Relaxed structures from a DFT study of Mo on S's site in free-standing monolayer MoSSe (Janus 2H)

They can include metastable forms and reference structures, such as a clean host or a free molecule. Learned potentials proposed many of the starting structures, and made any amorphous part.

A slab (Mo37S35Se36, charge -1, net moment 3 μB), relaxed in HSE06:
108
Lattice="19.289 0 0 -9.6445 16.7047 0 0 0 19" pbc="T T F"
Se 3.254 1.84 7.693
Se 16.036 1.84 7.694
Se 0 1.854 7.677
Se -1.614 4.679 7.693
Se 1.614 4.679 7.692
Se -8.003 15.748 7.692
Se 8.003 15.748 7.692
Se 6.441 1.854 7.775
Se 9.645 1.855 7.793
Se 12.848 1.854 7.776
Se 4.827 4.641 7.769
Se 8.039 4.639 7.794
Se 11.25 4.639 7.794
Se 14.462 4.641 7.77
Se -3.22 7.433 7.775
Se 0 7.448 7.757
Se 3.22 7.433 7.774
Se 6.431 7.424 7.793
Se 9.645 7.423 7.8
Se 12.858 7.424 7.794
Se -4.822 10.207 7.792
Se -1.608 10.215 7.783
Se 1.608 10.215 7.783
Se 4.822 10.207 7.792
Se 8.036 10.205 7.794
Se 11.253 10.205 7.794
Se -6.423 12.981 7.775
Se -3.208 12.986 7.783
Se 0 12.991 7.788
Se 3.208 12.986 7.784
Se 6.423 12.981 7.775
Se 9.645 12.985 7.77
Se -4.8 15.762 7.758
Se -1.6 15.772 7.783
Se 1.6 15.772 7.784
Se 4.8 15.762 7.758
Mo 1.619 2.789 9.324
Mo 17.671 2.789 9.325
Mo 9.645 16.688 9.323
Mo 3.214 -0.001 9.401
Mo 16.075 -0.001 9.402
Mo 4.812 2.775 9.433
Mo 14.477 2.775 9.434
Mo -3.204 5.562 9.433
Mo 0 5.566 9.402
Mo 3.204 5.562 9.432
Mo -8.035 13.931 9.433
Mo 8.036 13.931 9.433
Mo 8.034 2.78 9.471
Mo 11.255 2.78 9.472
Mo 6.425 5.564 9.468
Mo 9.645 5.565 9.479
Mo 12.864 5.564 9.468
Mo -4.818 8.349 9.471
Mo 4.819 8.349 9.471
Mo -1.607 8.354 9.454
Mo 1.607 8.353 9.454
Mo 8.036 8.352 9.479
Mo 11.254 8.352 9.479
Mo -6.429 11.138 9.471
Mo -3.212 11.136 9.471
Mo 0 11.136 9.468
Mo 3.213 11.136 9.471
Mo 6.429 11.138 9.471
Mo 9.645 11.14 9.468
Mo -4.819 13.918 9.455
Mo -1.607 13.919 9.469
Mo 1.607 13.919 9.469
Mo 4.82 13.918 9.455
Mo -3.213 16.701 9.454
Mo 0 16.701 9.471
Mo 3.213 16.701 9.455
S 3.129 1.848 10.912
S 16.16 1.849 10.912
S -1.56 4.568 10.911
S 1.56 4.568 10.911
S 0 7.4 10.949
S -4.842 15.787 10.949
S 4.842 15.787 10.95
S -8.074 15.852 10.911
S 8.075 15.852 10.911
S 6.406 1.851 10.97
S 9.645 1.851 10.987
S 12.884 1.851 10.97
S 4.797 4.624 10.958
S 8.029 4.634 10.988
S 11.26 4.634 10.988
S 14.492 4.624 10.958
S -3.2 7.404 10.969
S 3.2 7.403 10.969
S 6.422 7.418 10.988
S 9.644 7.423 10.994
S 12.867 7.418 10.988
S -4.819 10.208 10.987
S -1.605 10.201 10.982
S 1.605 10.201 10.982
S 4.819 10.208 10.986
S 8.038 10.216 10.988
S 11.252 10.216 10.988
S -6.439 13.013 10.97
S -3.218 12.995 10.982
S 0 12.991 10.985
S 3.219 12.995 10.982
S 6.439 13.013 10.97
S 9.645 13.02 10.958
S -1.613 15.776 10.982
S 1.613 15.776 10.982
Mo 0.001 1.849 11.323

A slab (Mo37S35Se36, charge +2), relaxed in rev-vdW-DF2:
108
Lattice="19.416 0 0 -9.708 16.8147 0 0 0 19" pbc="T T F"
Se 0.006 1.865 7.737
Se 3.302 1.842 7.82
Se 1.611 4.767 7.78
Se -8.035 15.836 7.821
Se 8.003 15.839 7.781
Se 6.486 1.881 7.942
Se 12.958 1.881 7.945
Se 16.207 1.887 7.906
Se -1.621 4.639 7.905
Se 4.871 4.674 7.901
Se 8.105 4.67 7.943
Se 14.569 4.667 7.949
Se -3.24 7.454 7.945
Se -0.017 7.504 7.904
Se 3.245 7.492 7.909
Se 6.483 7.474 7.928
Se 9.721 7.466 7.945
Se -1.633 10.282 7.94
Se 1.61 10.288 7.923
Se 4.854 10.276 7.924
Se 8.095 10.266 7.928
Se 11.335 10.263 7.943
Se -6.477 13.059 7.943
Se -3.244 13.076 7.949
Se -0.013 13.086 7.94
Se 3.221 13.079 7.923
Se 6.46 13.061 7.909
Se 9.715 13.061 7.901
Se -4.833 15.868 7.928
Se -1.62 15.889 7.949
Se 1.605 15.891 7.941
Se 4.819 15.88 7.905
Se 9.718 1.877 7.955
Se 11.339 4.67 7.955
Se 12.951 7.463 7.955
Se -4.857 10.263 7.954
Mo 1.643 2.835 9.41
Mo 9.692 16.777 9.411
Mo 3.216 0.011 9.593
Mo 12.946 0.006 9.641
Mo 16.189 0.006 9.576
Mo -1.497 2.733 9.591
Mo 4.826 2.819 9.614
Mo 14.601 2.798 9.647
Mo -3.213 5.573 9.647
Mo -0.001 5.595 9.575
Mo 3.23 5.586 9.584
Mo 6.472 5.604 9.637
Mo -1.622 8.402 9.64
Mo 1.616 8.406 9.618
Mo 4.857 8.404 9.631
Mo 8.096 8.404 9.644
Mo -0.006 11.211 9.643
Mo 3.235 11.21 9.632
Mo 6.477 11.209 9.631
Mo 9.708 11.21 9.637
Mo -4.873 14.021 9.65
Mo 1.613 14.017 9.643
Mo 4.855 14.015 9.618
Mo 8.104 14.026 9.584
Mo 11.298 14.028 9.615
Mo 6.455 0.012 9.65
Mo 9.703 0.009 9.659
Mo 8.091 2.81 9.66
Mo 11.341 2.806 9.664
Mo 9.715 5.604 9.66
Mo 12.956 5.598 9.666
Mo 11.33 8.402 9.66
Mo 14.567 8.393 9.663
Mo -3.246 11.21 9.659
Mo 12.938 11.204 9.66
Mo -1.63 14.019 9.655
S 16.29 1.841 11.138
S -1.54 4.59 11.138
S 1.567 4.59 11.066
S 4.831 4.679 11.149
S 0.006 7.447 11.138
S 3.227 7.445 11.141
S 6.492 13.1 11.141
S 9.689 13.093 11.149
S 4.88 15.889 11.139
S 8.134 15.963 11.067
S 3.13 1.852 11.174
S 6.439 1.89 11.172
S 9.713 1.875 11.195
S 12.978 1.866 11.185
S 8.085 4.68 11.189
S 11.334 4.67 11.2
S 14.59 4.654 11.19
S -3.217 7.446 11.185
S 6.47 7.473 11.172
S 9.707 7.474 11.192
S 12.949 7.466 11.2
S -4.858 10.268 11.195
S -1.618 10.27 11.181
S 1.619 10.268 11.165
S 4.855 10.275 11.165
S 8.089 10.278 11.172
S 11.316 10.276 11.189
S -6.508 13.096 11.172
S -3.253 13.085 11.187
S -0.003 13.08 11.18
S 3.244 13.081 11.165
S -4.887 15.899 11.164
S -1.633 15.892 11.187
S 1.623 15.884 11.181
S -8.129 15.981 11.175
Mo 0.676 1.478 11.263

A slab (Mo37S35Se36, charge +1, net moment 1 μB), relaxed in rev-vdW-DF2:
108
Lattice="19.416 0 0 -9.708 16.8147 0 0 0 19" pbc="T T F"
Se 0.001 1.868 7.687
Se 3.307 1.848 7.77
Se 1.61 4.75 7.771
Se -8.037 15.831 7.771
Se 8.018 15.849 7.772
Se 6.486 1.883 7.907
Se 9.716 1.877 7.928
Se 12.952 1.879 7.918
Se 16.193 1.885 7.865
Se -1.625 4.651 7.865
Se 4.865 4.674 7.885
Se 8.099 4.673 7.926
Se 11.331 4.673 7.933
Se 14.561 4.671 7.918
Se -3.241 7.46 7.918
Se -0.013 7.5 7.882
Se 3.243 7.486 7.895
Se 6.478 7.474 7.919
Se 9.714 7.47 7.932
Se 12.945 7.468 7.934
Se -4.858 10.265 7.928
Se -1.626 10.278 7.914
Se 1.616 10.284 7.907
Se 4.856 10.275 7.915
Se 8.093 10.271 7.919
Se 11.328 10.268 7.926
Se -6.478 13.059 7.907
Se -3.233 13.066 7.911
Se -0.003 13.08 7.914
Se 3.228 13.076 7.907
Se 6.464 13.066 7.895
Se 9.711 13.067 7.886
Se -4.811 15.856 7.866
Se -1.606 15.884 7.911
Se 1.611 15.886 7.914
Se 4.824 15.878 7.882
Mo 0.018 0.004 9.376
Mo 1.624 2.785 9.375
Mo 3.234 0.002 9.513
Mo 16.185 0.015 9.548
Mo -1.511 2.74 9.538
Mo -0.01 5.592 9.548
Mo 6.466 0.006 9.602
Mo 9.707 0.005 9.628
Mo 12.947 0.005 9.614
Mo 4.821 2.805 9.58
Mo 8.087 2.807 9.632
Mo 11.338 2.805 9.637
Mo 14.596 2.802 9.612
Mo -3.218 5.575 9.612
Mo 3.221 5.582 9.567
Mo 6.466 5.601 9.622
Mo 9.71 5.605 9.641
Mo 12.952 5.6 9.64
Mo -1.621 8.402 9.614
Mo 1.614 8.402 9.6
Mo 4.852 8.402 9.621
Mo 8.092 8.407 9.633
Mo 11.327 8.406 9.641
Mo 14.566 8.396 9.637
Mo -3.24 11.208 9.628
Mo -0.003 11.209 9.62
Mo 3.236 11.21 9.618
Mo 6.476 11.215 9.621
Mo 9.709 11.218 9.622
Mo 12.939 11.21 9.633
Mo -8.108 14.041 9.581
Mo -4.862 14.015 9.602
Mo -1.624 14.016 9.619
Mo 1.617 14.015 9.619
Mo 4.857 14.018 9.6
Mo 8.102 14.037 9.567
S 1.552 4.563 11.033
S 8.15 15.991 11.033
S 3.088 1.826 11.101
S 6.433 1.876 11.134
S 16.289 1.854 11.102
S -1.551 4.583 11.102
S 4.82 4.66 11.123
S 0.001 7.44 11.116
S 3.219 7.437 11.127
S 1.617 10.265 11.146
S -6.498 13.109 11.135
S 3.244 13.084 11.146
S 6.495 13.111 11.127
S 9.701 13.114 11.124
S -4.886 15.899 11.102
S 4.883 15.896 11.116
S -8.127 16.032 11.101
S 9.71 1.87 11.165
S 12.978 1.867 11.154
S 8.08 4.671 11.168
S 11.333 4.668 11.175
S 14.589 4.655 11.159
S -3.218 7.444 11.154
S 6.465 7.469 11.159
S 9.707 7.474 11.175
S 12.95 7.468 11.175
S -4.855 10.273 11.166
S -1.618 10.268 11.155
S 4.853 10.276 11.152
S 8.09 10.285 11.159
S 11.32 10.285 11.168
S -3.249 13.087 11.15
S -0.003 13.08 11.152
S -1.632 15.888 11.15
S 1.624 15.884 11.154
Mo 0.555 1.551 11.313

A slab (Mo37S35Se36, net moment 2 μB), relaxed in rev-vdW-DF2:
108
Lattice="19.416 0 0 -9.708 16.8147 0 0 0 19" pbc="T T F"
Se 0 1.879 7.675
Se 3.274 1.867 7.789
Se 16.142 1.867 7.788
Se -1.621 4.693 7.809
Se 1.622 4.693 7.808
Se -8.035 15.85 7.762
Se 8.034 15.849 7.761
Se -4.814 15.861 7.842
Se 4.813 15.861 7.84
Se 6.486 1.875 7.872
Se 9.708 1.874 7.891
Se 12.93 1.875 7.872
Se 4.862 4.68 7.875
Se 8.093 4.679 7.901
Se 11.324 4.679 7.901
Se 14.555 4.68 7.876
Se -3.241 7.472 7.893
Se 0 7.49 7.869
Se 3.241 7.473 7.892
Se 6.475 7.479 7.908
Se 9.708 7.48 7.914
Se 12.941 7.479 7.909
Se -4.857 10.271 7.907
Se -1.621 10.274 7.895
Se 1.62 10.274 7.894
Se 4.857 10.271 7.905
Se 8.092 10.278 7.909
Se 11.325 10.278 7.91
Se -6.472 13.067 7.884
Se -3.23 13.065 7.886
Se -0.001 13.07 7.889
Se 3.229 13.065 7.885
Se 6.471 13.066 7.883
Se 9.708 13.079 7.875
Se -1.606 15.875 7.879
Se 1.606 15.875 7.878
Mo -0.001 0.036 9.371
Mo -1.582 2.754 9.444
Mo 1.583 2.756 9.444
Mo 3.251 0.01 9.503
Mo 16.164 0.009 9.501
Mo 0.001 5.589 9.536
Mo 6.476 0.001 9.572
Mo 9.708 0 9.592
Mo 12.94 0 9.572
Mo 4.841 2.799 9.557
Mo 8.087 2.803 9.598
Mo 11.329 2.803 9.598
Mo 14.575 2.799 9.557
Mo -3.221 5.579 9.572
Mo 3.222 5.58 9.571
Mo 6.468 5.603 9.604
Mo 9.708 5.607 9.614
Mo 12.949 5.603 9.605
Mo -4.85 8.401 9.613
Mo -1.616 8.398 9.594
Mo 1.616 8.399 9.593
Mo 4.85 8.401 9.612
Mo 8.09 8.412 9.62
Mo 11.326 8.412 9.62
Mo -6.474 11.218 9.611
Mo -3.235 11.208 9.605
Mo 0 11.205 9.6
Mo 3.235 11.208 9.604
Mo 6.474 11.218 9.609
Mo 9.708 11.227 9.608
Mo -8.095 14.048 9.559
Mo -4.853 14.016 9.578
Mo -1.618 14.011 9.592
Mo 1.617 14.011 9.592
Mo 4.852 14.016 9.576
Mo 8.094 14.046 9.558
S 3.147 1.853 11.046
S 16.27 1.851 11.045
S -8.131 16.027 11.03
S 8.129 16.024 11.028
S 6.446 1.865 11.109
S 9.708 1.866 11.129
S 12.969 1.865 11.109
S -1.554 4.564 11.058
S 1.556 4.565 11.057
S 4.83 4.649 11.112
S 14.586 4.648 11.112
S 8.083 4.665 11.139
S 11.333 4.665 11.14
S -3.219 7.439 11.126
S 0 7.436 11.105
S 3.22 7.439 11.125
S 6.466 7.467 11.146
S 12.95 7.467 11.147
S -4.852 10.278 11.142
S -1.616 10.265 11.134
S 1.616 10.265 11.133
S 4.852 10.278 11.141
S 8.092 10.292 11.146
S 11.324 10.292 11.147
S -6.487 13.118 11.115
S -3.242 13.087 11.126
S 0 13.079 11.128
S 3.242 13.086 11.125
S 6.487 13.117 11.114
S 9.707 13.13 11.106
S -4.872 15.9 11.082
S -1.624 15.884 11.12
S 1.624 15.884 11.12
S 4.871 15.899 11.081
S 9.708 7.475 11.153
Mo -0.004 1.638 11.325

A slab (Mo37S35Se36, charge -1, net moment 3 μB), relaxed in rev-vdW-DF2:
108
Lattice="19.416 0 0 -9.708 16.8147 0 0 0 19" pbc="T T F"
Se -0.001 1.868 7.691
Se 3.271 1.855 7.733
Se 16.145 1.855 7.734
Se -1.624 4.708 7.735
Se 1.623 4.709 7.734
Se -8.061 15.857 7.735
Se 8.061 15.856 7.734
Se 6.481 1.868 7.82
Se 9.708 1.869 7.838
Se 12.934 1.868 7.82
Se 4.857 4.674 7.814
Se 8.091 4.671 7.841
Se 11.324 4.671 7.841
Se 14.557 4.673 7.814
Se -3.241 7.482 7.82
Se 0 7.5 7.799
Se 3.241 7.482 7.821
Se 6.472 7.475 7.842
Se 9.708 7.473 7.849
Se 12.943 7.475 7.841
Se -4.854 10.275 7.839
Se -1.619 10.283 7.828
Se 1.62 10.284 7.828
Se 4.855 10.276 7.839
Se 8.089 10.275 7.842
Se 11.327 10.274 7.842
Se -6.467 13.069 7.821
Se -3.23 13.073 7.828
Se 0 13.078 7.832
Se 3.23 13.073 7.828
Se 6.467 13.069 7.821
Se 9.709 13.073 7.814
Se -4.83 15.867 7.798
Se -1.611 15.878 7.827
Se 1.611 15.878 7.828
Se 4.831 15.867 7.799
Mo 0 0.009 9.391
Mo -1.61 2.798 9.391
Mo 1.61 2.798 9.39
Mo 3.236 0.001 9.466
Mo 16.182 0.001 9.467
Mo 4.84 2.795 9.502
Mo 8.085 2.799 9.542
Mo 11.33 2.799 9.542
Mo 14.576 2.794 9.501
Mo -3.223 5.597 9.502
Mo -0.001 5.604 9.467
Mo 3.221 5.597 9.503
Mo 6.465 5.601 9.539
Mo 12.95 5.601 9.539
Mo -4.849 8.405 9.542
Mo -1.616 8.409 9.523
Mo 1.616 8.409 9.524
Mo 4.849 8.406 9.543
Mo -6.471 11.215 9.543
Mo -3.233 11.211 9.54
Mo 0 11.21 9.537
Mo 3.234 11.212 9.541
Mo 6.471 11.215 9.543
Mo 9.708 11.217 9.54
Mo -8.09 14.028 9.502
Mo -4.852 14.013 9.523
Mo -1.617 14.012 9.537
Mo 1.618 14.012 9.537
Mo 4.852 14.013 9.523
Mo 8.091 14.028 9.502
Mo -3.236 16.813 9.523
Mo 0 16.812 9.54
Mo 3.235 16.812 9.523
Mo 9.707 5.602 9.551
Mo 8.088 8.409 9.552
Mo 11.328 8.408 9.551
S 3.135 1.86 10.994
S 16.281 1.86 10.996
S -1.562 4.588 10.996
S 1.559 4.587 10.996
S 4.824 4.654 11.047
S 14.59 4.654 11.047
S 0 7.447 11.036
S 9.708 13.112 11.047
S -4.877 15.894 11.035
S 4.877 15.894 11.035
S -8.132 15.973 10.996
S 8.134 15.972 10.995
S 6.443 1.865 11.057
S 9.708 1.864 11.075
S 12.972 1.865 11.057
S 8.08 4.665 11.078
S 11.335 4.665 11.077
S -3.219 7.45 11.057
S 3.218 7.45 11.058
S 6.463 7.468 11.078
S 9.708 7.473 11.084
S 12.953 7.468 11.077
S -4.85 10.277 11.075
S -1.615 10.269 11.068
S 1.616 10.27 11.069
S 4.851 10.278 11.076
S 8.09 10.287 11.078
S 11.326 10.286 11.078
S -6.483 13.104 11.057
S -3.24 13.083 11.068
S 0 13.078 11.071
S 3.241 13.084 11.068
S 6.484 13.105 11.057
S -1.625 15.882 11.068
S 1.625 15.882 11.068
Mo -0.001 1.871 11.309
